Relaxed structures from a DFT study of a vacancy of S beside a vacancy of S in the same plane in free-standing monolayer SnS (puckered)

They can include metastable forms and reference structures, such as a clean host or a free molecule. Learned potentials proposed many of the starting structures, and made any amorphous part.

A slab (S48Sn50), relaxed in HSE06:
98
Lattice="19.8228 0 0 0 22.1929 0 0 0 19" pbc="T T F"
Sn 0.352 22.167 7.666
Sn 7.951 0.024 7.929
Sn 11.991 4.38 8.046
Sn 8.044 4.472 7.972
Sn 7.98 8.813 7.972
Sn 12.017 8.834 7.988
Sn 11.871 13.18 7.954
Sn 15.847 13.247 7.995
Sn 3.946 13.256 7.98
Sn 7.904 13.284 7.963
Sn 19.817 13.272 8.04
Sn 15.866 17.641 8.046
Sn 3.939 17.759 7.951
Sn 7.894 17.795 8.015
Sn 11.872 17.802 8.014
Sn 11.896 0.006 8.058
Sn 4.163 4.739 8.068
Sn 3.849 8.821 8.069
Sn 15.968 8.758 8.092
Sn 19.809 8.781 8.135
Sn 19.693 17.638 8.1
S 1.95 20.238 8.104
S 5.919 20.485 8.198
Sn 3.923 0.007 8.285
Sn 15.813 0.137 8.29
S 5.973 2.852 8.3
Sn 16.039 4.374 8.252
S 5.809 6.957 8.35
S 9.959 7.132 8.338
S 5.943 11.54 8.34
S 9.846 11.454 8.306
S 9.885 16.059 8.35
S 9.964 2.694 8.401
S 1.982 11.522 8.427
S 13.82 11.455 8.353
S 17.852 11.553 8.439
S 17.718 15.775 8.373
S 1.928 16.031 8.352
S 5.923 16.022 8.372
S 13.869 16.019 8.375
S 9.908 20.456 8.355
S 13.895 20.474 8.442
S 13.983 2.634 8.524
S 13.968 7.063 8.458
S 17.988 2.564 8.609
S 17.904 7.001 8.565
S 1.945 7.082 8.578
Sn 0.487 3.759 8.7
S 18.257 21.186 9.227
S 1.303 1.399 9.644
S 7.876 0.474 10.436
S 11.92 4.917 10.542
S 7.985 4.968 10.493
S 7.874 9.231 10.474
S 11.883 9.303 10.5
S 15.736 13.648 10.504
S 11.825 13.729 10.46
S 3.977 13.771 10.484
S 7.929 13.785 10.477
S 11.856 18.249 10.525
S 3.92 18.335 10.476
S 7.841 18.318 10.53
S 11.858 0.46 10.583
S 3.939 4.806 10.594
S 3.992 9.345 10.566
S 0.002 9.361 10.636
S 15.876 9.352 10.588
S 0.032 13.79 10.563
S 19.615 17.815 10.618
S 15.891 18.247 10.557
S 15.894 4.85 10.749
Sn 2.032 20.143 10.676
Sn 5.833 20.13 10.714
S 15.694 0.442 10.8
Sn 18.295 1.191 10.789
Sn 5.895 2.337 10.836
Sn 9.895 10.991 10.837
Sn 9.831 2.169 10.921
Sn 5.951 6.587 10.923
Sn 9.956 6.694 10.883
Sn 5.954 11.072 10.866
Sn 13.888 11.095 10.894
Sn 13.839 15.409 10.886
Sn 2.001 15.53 10.893
Sn 5.951 15.514 10.875
Sn 9.895 15.535 10.852
Sn 17.839 15.497 10.929
Sn 9.857 20.003 10.893
S 0.067 4.81 10.977
Sn 13.918 6.616 10.992
Sn 1.993 11.085 10.958
Sn 17.837 11.096 10.973
Sn 13.848 19.985 10.958
Sn 13.807 2.242 11.071
Sn 2.008 6.57 11.118
Sn 17.898 6.558 11.102
Sn 3.404 0.618 11.185
Sn 17.958 19.606 11.334

A slab (S48Sn50, charge -1, net moment 1 μB), relaxed in HSE06:
98
Lattice="19.8228 0 0 0 22.1929 0 0 0 19" pbc="T T F"
Sn 3.753 21.993 7.675
Sn 4.014 4.707 7.981
Sn 3.929 17.642 8.04
S 1.973 20.087 7.973
Sn 19.787 22.151 8.002
Sn 7.809 0.09 8.137
S 2.102 2.944 8.082
Sn 19.749 17.657 8.055
Sn 7.955 4.507 8.226
Sn 3.952 13.268 8.238
Sn 7.84 17.688 8.175
Sn 11.799 22.163 8.212
Sn 19.762 4.35 8.275
Sn 8.014 8.948 8.347
Sn 19.76 8.88 8.35
Sn 3.957 8.969 8.288
Sn 7.96 13.327 8.32
Sn 19.751 13.285 8.28
Sn 11.803 17.798 8.26
Sn 15.804 17.804 8.259
Sn 15.749 22.173 8.27
S 5.868 2.833 8.371
Sn 11.977 4.43 8.406
Sn 11.979 8.805 8.437
Sn 15.852 8.839 8.447
Sn 15.803 13.341 8.386
Sn 11.903 13.354 8.386
S 17.79 20.439 8.361
S 5.79 20.541 8.418
S 1.934 15.944 8.473
S 13.749 20.374 8.54
S 9.774 20.497 8.538
S 9.896 2.735 8.613
Sn 16.162 4.119 8.644
S 1.971 7.21 8.648
S 5.936 15.89 8.573
S 9.798 15.995 8.623
S 17.755 15.986 8.627
S 9.954 7.114 8.744
S 6.002 7.27 8.65
S 1.931 11.565 8.664
S 5.957 11.559 8.662
S 13.819 16.09 8.675
S 13.965 2.661 8.791
S 13.936 7.021 8.805
S 17.803 7.145 8.817
S 9.968 11.59 8.756
S 13.84 11.605 8.82
S 17.765 11.582 8.753
S 18.278 2.317 9.02
Sn 2.582 1.342 10
S 3.891 18.211 10.539
S 0.04 18.287 10.543
Sn 1.949 20.054 10.486
S 7.673 0.569 10.628
S 4.002 4.947 10.566
S 11.771 0.42 10.732
S 3.917 13.801 10.74
S 11.708 18.24 10.742
S 7.742 18.321 10.669
S 15.702 0.137 10.797
Sn 5.494 2.352 10.823
S 0.096 4.894 10.796
S 7.87 4.868 10.767
S 3.961 9.407 10.807
S 7.904 13.789 10.83
S 19.795 13.839 10.775
S 15.901 18.365 10.754
Sn 19.609 1.016 10.918
S 11.896 4.84 10.927
S 11.913 9.31 10.946
S 7.957 9.4 10.869
S 19.81 9.382 10.868
S 11.859 13.947 10.886
S 15.811 13.899 10.89
Sn 5.78 20.027 10.922
Sn 17.929 20.142 10.882
S 15.834 9.371 10.964
Sn 1.957 15.595 11.028
Sn 9.729 2.163 11.105
S 15.964 4.79 11.069
Sn 1.997 6.625 11.147
Sn 5.922 6.653 11.133
Sn 5.913 15.527 11.102
Sn 17.82 15.603 11.149
Sn 9.803 20.01 11.063
Sn 13.926 20.139 11.106
Sn 9.894 6.567 11.242
Sn 1.972 11.127 11.192
Sn 5.95 11.141 11.187
Sn 9.862 15.656 11.163
Sn 13.838 15.692 11.202
Sn 13.89 1.961 11.261
Sn 13.948 6.516 11.316
Sn 17.956 6.546 11.321
Sn 9.94 11.101 11.264
Sn 13.859 11.082 11.325
Sn 17.83 11.104 11.269

A slab (S48Sn50, charge -2), relaxed in HSE06:
98
Lattice="19.8228 0 0 0 22.1929 0 0 0 19" pbc="T T F"
Sn 0.192 21.943 7.611
S 2.007 20.054 7.875
Sn 19.689 4.644 8.023
Sn 0.011 17.647 8.04
Sn 4.024 17.609 8.004
Sn 4.021 22.045 8.032
S 1.79 2.93 8.105
Sn 15.952 0.063 8.246
Sn 7.979 17.729 8.216
Sn 11.969 17.744 8.241
Sn 15.932 17.699 8.195
Sn 11.963 22.109 8.235
Sn 3.999 13.265 8.291
Sn 19.804 13.256 8.273
S 6.052 20.339 8.289
Sn 8.036 22.12 8.269
Sn 3.972 4.287 8.353
Sn 15.823 4.461 8.383
Sn 3.981 8.846 8.424
Sn 15.73 8.939 8.443
Sn 19.786 8.946 8.381
Sn 7.949 13.327 8.394
Sn 11.868 13.337 8.417
Sn 15.807 13.315 8.366
S 2.001 15.918 8.443
S 17.967 20.499 8.429
Sn 11.789 4.394 8.52
Sn 7.895 8.824 8.517
Sn 11.765 8.814 8.514
S 10.024 20.321 8.528
S 13.957 20.419 8.518
S 17.883 2.813 8.642
S 6.012 15.924 8.582
S 17.83 15.885 8.573
S 9.963 15.99 8.637
S 13.985 15.976 8.635
S 13.863 2.71 8.746
Sn 7.538 4.03 8.726
S 1.939 7.182 8.746
S 1.993 11.549 8.703
S 17.803 11.544 8.722
S 13.776 7.134 8.843
S 17.745 7.267 8.772
S 5.978 11.559 8.777
S 13.811 11.569 8.816
S 9.782 2.633 8.863
S 9.815 7.029 8.889
S 5.946 7.128 8.892
S 9.919 11.602 8.853
S 5.446 2.272 9.118
Sn 1.192 1.268 9.962
Sn 2.083 20.133 10.376
S 0.09 18.21 10.519
S 3.917 18.238 10.475
S 19.743 4.943 10.627
S 15.963 0.358 10.737
S 12.029 18.179 10.714
S 7.896 18.256 10.702
S 16.037 18.315 10.688
S 8.055 0.06 10.792
S 11.967 0.333 10.762
S 0.029 13.821 10.759
S 3.961 13.85 10.769
Sn 5.818 20.117 10.809
Sn 3.986 0.834 10.921
S 3.83 4.864 10.882
S 15.831 4.924 10.901
S 3.935 9.383 10.931
S 19.799 9.423 10.891
S 15.875 13.81 10.863
S 7.938 13.897 10.887
S 11.917 13.935 10.905
Sn 18.026 20.024 10.92
S 11.833 4.835 11.032
S 7.91 9.397 11.022
S 11.828 9.352 11.018
S 15.803 9.407 10.961
Sn 1.991 15.64 11.003
Sn 18.558 2.503 11.108
S 7.777 4.76 11.14
Sn 5.939 15.622 11.115
Sn 17.87 15.569 11.101
Sn 9.853 20.018 11.092
Sn 13.985 20.016 11.055
Sn 14.042 2.011 11.21
Sn 1.961 6.604 11.236
Sn 17.798 6.652 11.247
Sn 1.963 11.148 11.233
Sn 17.808 11.158 11.246
Sn 9.924 15.709 11.173
Sn 13.899 15.662 11.175
Sn 9.854 1.861 11.303
Sn 13.816 6.591 11.342
Sn 5.915 11.125 11.294
Sn 13.813 11.124 11.325
Sn 5.8 6.51 11.388
Sn 9.785 6.492 11.389
Sn 9.879 11.122 11.362

A slab (S48Sn50, charge -1, net moment 1 μB), relaxed in HSE06:
98
Lattice="19.8228 0 0 0 22.1929 0 0 0 19" pbc="T T F"
Sn 0.191 21.952 7.67
Sn 19.746 4.671 7.984
S 1.976 20.05 7.981
Sn 3.972 22.102 8.008
Sn 15.954 0.055 8.147
S 1.837 2.911 8.08
Sn 0.009 17.6 8.053
Sn 4.014 17.615 8.066
Sn 15.806 4.464 8.235
Sn 19.808 13.23 8.248
Sn 15.923 17.658 8.185
Sn 11.963 22.123 8.221
Sn 3.999 4.322 8.276
Sn 19.801 8.931 8.295
Sn 4.009 13.248 8.289
Sn 15.801 13.29 8.329
Sn 7.959 17.767 8.27
Sn 11.958 17.764 8.273
Sn 8.008 22.132 8.28
S 17.895 2.795 8.38
Sn 11.781 4.385 8.411
Sn 4 8.842 8.355
Sn 7.911 8.802 8.45
Sn 11.782 8.765 8.439
Sn 15.744 8.909 8.352
Sn 7.958 13.305 8.395
Sn 11.861 13.32 8.393
S 5.969 20.392 8.377
S 17.977 20.507 8.426
S 2.002 15.901 8.486
S 13.989 20.459 8.548
S 13.864 2.692 8.622
Sn 7.6 4.078 8.642
S 6.009 15.947 8.639
S 17.828 15.856 8.584
S 13.967 15.963 8.632
S 10.011 20.336 8.553
S 13.806 7.075 8.748
S 1.964 7.172 8.654
S 17.757 7.231 8.657
S 2.006 11.528 8.672
S 17.802 11.521 8.67
S 9.944 16.053 8.688
S 9.794 2.614 8.796
S 9.825 6.984 8.809
S 5.959 7.11 8.821
S 5.995 11.544 8.759
S 9.923 11.571 8.825
S 13.795 11.555 8.763
S 5.484 2.291 9.02
Sn 1.358 1.304 9.992
Sn 1.994 20.014 10.495
S 16.09 0.531 10.637
S 19.757 4.911 10.571
S 0.051 18.175 10.551
S 3.9 18.242 10.554
S 11.988 0.379 10.742
S 0.02 13.76 10.75
S 16.023 18.288 10.68
S 8.052 0.098 10.807
Sn 18.283 2.323 10.832
S 15.888 4.83 10.775
S 3.843 4.857 10.799
S 19.799 9.368 10.815
S 3.968 13.798 10.785
S 15.858 13.753 10.838
S 12.055 18.205 10.756
S 7.861 18.326 10.767
Sn 4.153 0.992 10.918
S 11.862 4.799 10.931
S 3.949 9.344 10.873
S 11.849 9.273 10.948
S 15.803 9.36 10.874
S 7.952 13.859 10.899
S 11.905 13.911 10.893
Sn 17.983 19.994 10.93
Sn 5.835 20.097 10.898
S 7.928 9.333 10.966
Sn 1.982 15.553 11.04
Sn 14.033 2.121 11.114
S 7.797 4.754 11.067
Sn 17.835 6.616 11.14
Sn 17.848 15.489 11.112
Sn 13.96 19.977 11.074
Sn 9.834 20.104 11.118
Sn 13.863 6.528 11.247
Sn 1.945 6.587 11.154
Sn 1.964 11.088 11.199
Sn 17.808 11.101 11.194
Sn 5.942 15.563 11.161
Sn 13.901 15.622 11.172
Sn 9.926 15.652 11.214
Sn 9.868 1.921 11.268
Sn 5.807 6.508 11.326
Sn 9.812 6.477 11.32
Sn 9.903 11.045 11.33
Sn 5.932 11.064 11.275
Sn 13.82 11.061 11.271

A slab (S48Sn50, charge +2), relaxed in rev-vdW-DF2:
98
Lattice="20.2639 0 0 0 21.2164 0 0 0 19" pbc="T T F"
Sn 4.188 0.012 7.547
Sn 20.249 4.406 7.784
Sn 16.158 4.316 7.935
Sn 12.171 0.044 8.044
Sn 16.176 0.017 7.97
Sn 4.031 4.24 8.001
Sn 12.214 4.312 8.021
Sn 0.003 8.539 8.006
Sn 4.045 8.524 8.037
Sn 16.246 8.576 8.024
Sn 8.163 0.127 8.066
Sn 20.123 0.357 8.073
S 18.221 2.498 8.14
S 1.945 2.554 8.072
Sn 8.215 4.387 8.078
Sn 8.045 8.535 8.08
Sn 12.21 8.583 8.1
Sn 4.042 12.747 8.091
Sn 0.007 12.763 8.074
Sn 8.085 12.777 8.108
Sn 12.092 12.847 8.128
Sn 16.169 12.758 8.111
Sn 0.015 16.983 8.121
Sn 8.083 17.085 8.119
Sn 12.152 17.06 8.122
Sn 16.215 17.095 8.121
Sn 3.993 17.01 8.18
S 10.176 2.549 8.438
S 14.195 2.479 8.393
S 9.929 6.507 8.439
S 1.999 6.696 8.368
S 6.076 6.754 8.443
S 14.188 6.793 8.418
S 18.215 6.76 8.39
S 18.305 19.542 8.424
S 6.051 19.553 8.396
S 5.605 2.038 8.498
S 6.075 10.944 8.484
S 14.044 10.912 8.453
S 2.018 10.966 8.475
S 10.125 11.039 8.494
S 18.2 10.997 8.458
S 2.02 15.16 8.513
S 5.985 15.313 8.505
S 10.061 15.286 8.543
S 14.227 15.294 8.519
S 18.271 15.251 8.472
S 14.169 19.432 8.454
S 10.109 19.484 8.471
S 2.317 20.448 9.282
S 20.25 4.497 10.397
S 16.268 0.37 10.531
Sn 1.589 1.613 10.458
S 16.248 4.553 10.513
S 8.156 0.444 10.64
S 12.187 0.386 10.612
S 7.804 4.298 10.644
S 4.001 4.565 10.573
S 12.215 4.654 10.606
S 4.013 8.785 10.625
S 20.242 8.821 10.584
S 16.192 8.867 10.616
Sn 18.53 2.083 10.674
S 12.013 8.699 10.678
S 8.11 8.847 10.658
S 4.052 13.061 10.676
S 8.062 13.113 10.683
S 16.152 13.053 10.684
S 20.229 13.064 10.663
S 12.143 13.174 10.708
S 0.09 17.414 10.678
S 12.154 17.386 10.697
S 16.302 17.44 10.71
S 7.991 17.497 10.71
S 4.006 17.37 10.756
Sn 1.999 6.312 10.943
Sn 18.291 6.305 10.946
Sn 6.134 2.228 11.035
Sn 10.224 2.217 11.024
Sn 14.301 2.173 10.977
Sn 5.965 6.335 11.015
Sn 14.295 6.386 10.997
Sn 10.257 6.469 11.009
Sn 2.007 10.574 11.047
Sn 14.209 10.624 11.024
Sn 18.264 10.624 11.037
Sn 14.201 19.211 11.046
Sn 6.073 19.271 10.968
Sn 18.227 19.263 10.977
Sn 6.043 10.596 11.058
Sn 10.06 10.641 11.067
Sn 2.012 14.811 11.088
Sn 18.216 14.845 11.05
Sn 6.047 14.865 11.092
Sn 10.113 14.922 11.104
Sn 14.152 14.948 11.086
Sn 10.156 19.231 11.06
Sn 2.072 18.962 11.453

A slab (S48Sn50, charge +1, net moment 1 μB), relaxed in r2SCAN+rVV10:
98
Lattice="19.7938 0 0 0 21.7673 0 0 0 19" pbc="T T F"
S 1.979 2.864 7.838
Sn 3.992 4.5 7.79
Sn 19.763 4.502 7.787
Sn 0.091 21.738 7.781
Sn 3.867 21.741 7.784
Sn 15.854 0.049 8.032
Sn 7.9 0.051 8.034
Sn 7.895 4.329 7.993
Sn 15.859 4.329 7.991
Sn 11.878 4.395 8.035
Sn 19.765 17.327 8.049
S 1.979 19.802 8.019
Sn 3.979 8.783 8.054
Sn 7.935 8.774 8.144
Sn 15.819 8.775 8.143
Sn 19.775 8.784 8.053
Sn 3.985 13.054 8.149
Sn 19.77 13.054 8.148
Sn 3.989 17.329 8.051
Sn 11.877 21.727 8.05
S 5.84 2.55 8.218
S 17.913 2.552 8.213
Sn 11.877 8.638 8.239
Sn 7.895 17.441 8.204
Sn 15.858 17.439 8.202
Sn 11.877 17.489 8.228
Sn 7.975 13.075 8.255
Sn 11.876 13.086 8.277
Sn 15.779 13.075 8.254
S 9.906 2.651 8.446
S 13.85 2.651 8.445
S 1.98 7.04 8.384
S 9.83 6.894 8.541
S 13.924 6.895 8.541
S 5.979 7.052 8.482
S 17.775 7.053 8.481
S 1.981 15.644 8.51
S 9.861 20.041 8.547
S 13.892 20.041 8.546
S 5.821 20.191 8.515
S 17.931 20.188 8.512
S 1.98 11.329 8.564
S 5.988 11.339 8.61
S 17.766 11.34 8.609
S 5.981 15.614 8.621
S 17.773 15.612 8.62
S 9.971 11.303 8.693
S 13.781 11.302 8.692
S 9.869 15.772 8.692
S 13.884 15.771 8.691
Sn 1.976 1.26 9.862
S 0.039 4.765 10.363
S 3.92 4.765 10.366
S 7.879 0.572 10.549
S 15.879 0.571 10.547
S 11.878 0.461 10.565
S 7.718 4.58 10.569
S 16.037 4.581 10.567
S 11.879 4.8 10.599
S 3.962 9.123 10.607
S 19.791 9.124 10.606
S 0.049 17.893 10.568
S 3.91 17.895 10.57
Sn 1.979 19.678 10.565
Sn 5.908 2.387 10.743
Sn 17.854 2.384 10.737
S 7.934 9.128 10.704
S 15.82 9.128 10.703
S 0.009 13.483 10.684
S 3.952 13.483 10.685
S 7.805 18.005 10.726
S 15.948 18.003 10.724
S 11.876 8.925 10.796
S 7.954 13.482 10.796
S 15.799 13.481 10.795
S 11.877 13.6 10.807
S 11.877 17.975 10.753
Sn 1.98 6.474 10.9
Sn 9.905 2.208 10.991
Sn 13.853 2.207 10.99
Sn 5.819 6.474 10.979
Sn 9.851 6.454 11.044
Sn 13.91 6.451 11.044
Sn 17.935 6.474 10.977
Sn 5.832 19.693 11.029
Sn 17.921 19.692 11.026
Sn 1.98 10.846 11.09
Sn 5.928 10.848 11.132
Sn 17.826 10.848 11.131
Sn 1.98 15.239 11.068
Sn 5.937 15.199 11.147
Sn 17.816 15.199 11.146
Sn 9.868 19.711 11.096
Sn 13.886 19.71 11.095
Sn 9.916 10.789 11.201
Sn 13.838 10.788 11.2
Sn 9.886 15.29 11.219
Sn 13.867 15.289 11.218

A slab (S48Sn50, charge +1, net moment 1 μB), relaxed in rev-vdW-DF2:
98
Lattice="20.2639 0 0 0 21.2164 0 0 0 19" pbc="T T F"
Sn 0.053 0.103 7.935
Sn 3.999 0.105 7.937
S 2.026 2.653 7.871
Sn 4.065 4.384 7.852
Sn 20.252 4.385 7.851
Sn 8.101 0.09 8.047
Sn 16.215 0.089 8.046
Sn 4.06 8.583 8.037
Sn 20.257 8.583 8.036
Sn 4.061 16.993 8.01
Sn 20.257 16.993 8.009
S 2.025 19.312 8.034
Sn 12.158 0.037 8.08
Sn 8.102 4.302 8.061
Sn 12.159 4.33 8.072
Sn 16.215 4.301 8.059
Sn 8.095 8.586 8.112
Sn 16.221 8.587 8.112
Sn 4.065 12.781 8.09
Sn 20.252 12.782 8.089
S 5.993 2.417 8.241
S 18.323 2.419 8.239
Sn 12.159 8.534 8.217
Sn 8.129 12.815 8.189
Sn 12.158 12.807 8.208
Sn 16.188 12.815 8.188
Sn 8.094 17.054 8.165
Sn 12.158 17.088 8.179
Sn 16.222 17.054 8.164
S 2.026 6.773 8.345
S 10.137 2.531 8.441
S 14.18 2.53 8.441
S 6.11 6.796 8.429
S 18.207 6.796 8.428
S 2.027 15.23 8.42
S 10.058 6.679 8.477
S 14.259 6.681 8.477
S 2.027 10.988 8.465
S 6.107 11.007 8.502
S 18.21 11.007 8.502
S 6.122 15.177 8.503
S 18.194 15.176 8.502
S 10.124 19.471 8.491
S 14.193 19.471 8.49
S 5.983 19.601 8.452
S 18.333 19.6 8.451
S 10.211 10.961 8.563
S 14.105 10.96 8.562
S 10.09 15.303 8.583
S 14.226 15.303 8.583
Sn 2.025 1.357 10.127
S 0.035 4.573 10.45
S 4.017 4.573 10.451
S 8.092 0.446 10.613
S 12.159 0.389 10.644
S 16.226 0.446 10.611
S 0.006 8.844 10.616
S 4.047 8.844 10.617
S 0.045 17.391 10.585
S 4.007 17.393 10.585
Sn 2.026 19.218 10.591
S 7.91 4.433 10.66
S 16.406 4.434 10.659
S 12.159 4.652 10.661
S 8.11 8.873 10.701
S 16.207 8.873 10.7
S 0.013 13.107 10.663
S 4.04 13.106 10.663
S 8.001 17.468 10.741
S 16.316 17.467 10.741
Sn 6.054 2.304 10.797
Sn 18.264 2.304 10.795
S 12.158 8.676 10.809
S 8.138 13.079 10.772
S 16.178 13.079 10.771
S 12.158 13.192 10.782
S 12.158 17.414 10.751
Sn 2.026 6.34 10.912
Sn 10.126 2.189 11.018
Sn 14.192 2.188 11.017
Sn 5.952 6.364 10.982
Sn 10.129 6.418 11.03
Sn 14.191 6.417 11.03
Sn 18.365 6.365 10.981
Sn 2.026 10.636 11.034
Sn 2.026 14.925 11.011
Sn 6.021 19.218 11
Sn 18.296 19.218 10.999
Sn 6.051 10.643 11.07
Sn 10.103 10.629 11.121
Sn 14.215 10.629 11.12
Sn 18.266 10.644 11.07
Sn 6.07 14.877 11.066
Sn 10.132 14.942 11.149
Sn 14.184 14.942 11.149
Sn 18.246 14.877 11.065
Sn 10.119 19.229 11.071
Sn 14.198 19.228 11.071

A slab (S48Sn50), relaxed in rev-vdW-DF2:
98
Lattice="20.2639 0 0 0 21.2164 0 0 0 19" pbc="T T F"
Sn 0.216 0.026 7.794
Sn 3.848 0.047 7.797
S 2.024 2.832 7.87
Sn 4.077 4.478 7.897
Sn 20.237 4.48 7.89
S 2.028 19.093 7.945
Sn 4.071 16.916 8.023
Sn 20.253 16.913 8.02
Sn 12.164 0.016 8.201
Sn 16.302 0.118 8.242
Sn 4.103 8.6 8.202
Sn 8.166 8.564 8.228
Sn 16.147 8.569 8.222
Sn 20.212 8.606 8.199
Sn 4.078 12.736 8.169
Sn 20.244 12.734 8.165
Sn 8.046 17.049 8.215
Sn 16.274 17.042 8.207
Sn 8.023 0.116 8.252
Sn 8.038 4.233 8.32
Sn 16.276 4.238 8.308
Sn 12.158 4.258 8.271
Sn 12.155 8.459 8.302
Sn 8.142 12.822 8.277
Sn 12.155 12.824 8.27
Sn 16.173 12.824 8.274
Sn 12.16 17.137 8.261
S 2.032 15.157 8.444
S 5.821 2.366 8.485
S 18.49 2.382 8.468
S 2.034 6.723 8.498
S 10.134 19.429 8.523
S 14.196 19.436 8.518
S 18.474 19.644 8.514
S 5.842 19.652 8.523
S 10.084 2.475 8.605
S 14.235 2.476 8.599
S 10.096 6.635 8.602
S 14.217 6.641 8.6
S 6.163 6.826 8.591
S 18.152 6.833 8.582
S 6.086 10.933 8.58
S 18.242 10.926 8.572
S 2.03 10.951 8.562
S 10.206 11.009 8.648
S 14.106 11.013 8.644
S 6.118 15.13 8.579
S 18.203 15.127 8.574
S 10.015 15.296 8.584
S 14.309 15.281 8.576
Sn 2.016 1.339 10.005
S 4.095 4.647 10.54
S 20.217 4.654 10.532
Sn 2.025 19.132 10.498
S 0.064 17.33 10.592
S 3.991 17.333 10.595
S 0.013 13.076 10.73
S 4.045 13.077 10.734
S 8.114 0.249 10.806
S 12.164 0.343 10.767
S 16.227 0.262 10.794
S 12.16 4.555 10.836
S 0.029 8.816 10.77
S 4.031 8.82 10.773
S 8.152 8.881 10.81
S 16.163 8.887 10.804
S 16.225 13.049 10.843
S 8.104 13.063 10.847
S 12.156 13.273 10.833
S 12.179 17.281 10.803
S 7.928 17.497 10.781
S 16.389 17.492 10.772
Sn 4.968 2.145 10.887
Sn 19.319 2.153 10.875
S 8.038 4.523 10.865
S 16.281 4.526 10.854
S 12.158 8.765 10.857
Sn 2.021 6.472 11.048
Sn 2.027 14.911 11.041
Sn 6.108 6.394 11.145
Sn 18.207 6.402 11.136
Sn 2.026 10.645 11.138
Sn 6.108 10.671 11.149
Sn 18.203 10.679 11.142
Sn 6.078 14.847 11.14
Sn 18.238 14.842 11.136
Sn 5.954 19.222 11.06
Sn 18.36 19.221 11.052
Sn 10.011 19.316 11.112
Sn 14.304 19.306 11.107
Sn 10.045 2.085 11.172
Sn 14.288 2.085 11.167
Sn 10.108 6.318 11.182
Sn 14.209 6.32 11.178
Sn 10.159 10.639 11.206
Sn 14.156 10.643 11.202
Sn 10.165 15.056 11.157
Sn 14.139 15.069 11.152

A slab (S48Sn50, charge -1, net moment 1 μB), relaxed in rev-vdW-DF2:
98
Lattice="20.2639 0 0 0 21.2164 0 0 0 19" pbc="T T F"
Sn 0.086 21.119 7.717
Sn 20.261 4.485 7.918
Sn 0.058 16.919 7.872
Sn 4.147 16.947 7.925
S 1.801 19.018 7.9
Sn 16.233 0.12 8.041
S 1.938 2.675 8.038
Sn 0.05 12.76 8.048
Sn 16.2 16.967 8.04
Sn 4.038 0.014 8.056
Sn 12.166 0.079 8.138
Sn 16.243 4.33 8.111
Sn 0.05 8.578 8.121
Sn 4.12 12.73 8.115
Sn 16.24 12.836 8.108
Sn 8.149 17.075 8.138
Sn 12.169 17.08 8.123
Sn 4.09 8.497 8.217
Sn 16.227 8.624 8.151
Sn 12.095 12.745 8.196
Sn 8.127 12.769 8.23
Sn 8.096 0.175 8.301
S 18.313 2.53 8.266
Sn 4.153 4.098 8.316
Sn 12.177 4.334 8.253
Sn 8.068 8.456 8.298
Sn 12.22 8.607 8.28
S 2.119 15.188 8.33
S 6.1 19.505 8.312
S 18.316 19.533 8.286
S 18.006 14.954 8.376
S 14.208 15.237 8.436
S 14.213 19.504 8.418
S 14.228 2.518 8.492
Sn 8.132 4.353 8.468
S 2.048 6.741 8.52
S 18.213 6.836 8.49
S 13.944 10.786 8.517
S 2.063 10.973 8.498
S 18.278 11.015 8.457
S 6.136 15.193 8.469
S 10.134 15.27 8.509
S 10.129 19.502 8.461
S 10.17 2.549 8.643
S 9.895 6.432 8.604
S 14.238 6.768 8.552
S 6.133 10.945 8.584
S 10.123 10.966 8.64
S 6.077 6.74 8.714
S 5.471 1.927 9.181
Sn 1.277 1.381 10.152
S 20.118 17.101 10.443
Sn 2.144 19.349 10.405
S 20.235 4.64 10.529
S 4.011 17.429 10.474
S 16.336 0.4 10.597
S 0.054 13.177 10.596
S 16.32 17.434 10.599
S 12.218 0.355 10.706
S 16.34 4.541 10.695
S 20.259 8.913 10.673
S 16.243 8.961 10.716
S 16.019 12.91 10.664
S 4.072 13.114 10.662
S 12.144 13.202 10.745
S 12.251 17.344 10.661
S 8.054 17.425 10.697
Sn 18.435 2.293 10.804
S 3.944 4.58 10.845
S 12.238 4.623 10.822
S 12.021 8.634 10.827
S 4.028 8.881 10.779
S 8.11 13.166 10.788
Sn 18.348 19.129 10.823
S 8.223 0.21 10.854
S 8.115 8.84 10.865
Sn 2.067 14.972 10.926
Sn 18.328 15.007 10.933
Sn 5.98 19.261 10.864
Sn 14.287 2.14 11.047
S 7.989 4.453 11.003
Sn 18.308 6.432 11.039
Sn 18.268 10.744 11.036
Sn 6.089 14.934 11.038
Sn 14.157 14.951 11.02
Sn 14.206 19.191 10.989
Sn 4.099 0.926 11.144
Sn 2.025 6.372 11.093
Sn 14.229 6.418 11.107
Sn 2.03 10.684 11.077
Sn 14.261 10.767 11.086
Sn 10.134 15.021 11.081
Sn 10.04 19.3 11.065
Sn 10.091 2.092 11.193
Sn 10.093 6.333 11.205
Sn 6.074 10.643 11.151
Sn 10.154 10.553 11.199
Sn 5.989 6.241 11.283
